Computed properties of Ce3Pt4Ge2Si2 (Immm)

Ce3Pt4Ge2Si2 was derived from La3Pt4Ge2Si2 (Immm; itself a constructed crystal) by replacing La by Ce.

Method
Structure relaxed by PBEsol in our DFT code. Also run on that structure: the hybrid HSE06 (our DFT code). Relaxed separately: the machine-learned potential PET-OMat-S.

Computing times, on virtual CPUs of a shared AMD EPYC server
Method | k-points | One run
PBEsol (our DFT code) | 8×8×8 | 1.8 min on 16 CPUs
MS-B86bl (VASP) | 8×8×8 | not given
HSE06 (our DFT code) | 8×8×8 | 76 min on 16 CPUs
PET-OMat-S | n/a | under 1 s on 1 CPU
One run is the wall time to compute the 11-atom cell from scratch, at fixed geometry with those k-points, plus any analysis of its bands, orbitals and charges, which differs between methods.

HSE06 tends to make a metal's bands too wide and its moments too large, so a GGA is often nearer to measurement. The density of states is a broadened average over interpolated bands, and can be 20% or more from the value at the Fermi level itself. The spins were started parallel, and another order may lie lower.

Structure
The crystal is orthorhombic (Immm). Its primitive cell in extended XYZ format, in Å:
11
Lattice="-3.9875 0 0 0 4.1912 0 -1.9937 2.0956 -12.5382" pbc="T T T"
Si -3.987 2.096 -7.638
Si -1.994 4.191 -4.9
Ge -1.994 2.096 -1.23
Ge -3.987 4.191 -11.308
Ce 0 0 0
Ce -3.987 2.096 -3.66
Ce -1.994 4.191 -8.878
Pt -1.994 2.096 -6.277
Pt -3.987 4.191 -6.261
Pt -3.987 2.096 -10.012
Pt -1.994 4.191 -2.526

Properties
Property | PBEsol | HSE06 | PET-OMat-S
Formation energy (eV/atom) | −1.043 | n/a | −1.053
Spin moment per atom (μB) | 0.04 | 0.31 | n/a
Volume per atom (Å³) | 19.05 | n/a | 19.83
Bulk modulus (GPa) | n/a | n/a | 113
Density of states within 0.4 eV of E_F (states/eV per atom) | 2.51 | 0.46 | n/a

It has no band gap in PBEsol, and the states at the Fermi level are mainly Ce f. It has none in HSE06 either. TM in the program VASP has no result, as it failed a test of convergence.

Stability
At 0 K, PET-OMat-S finds no imaginary vibration in a supercell of 44 atoms.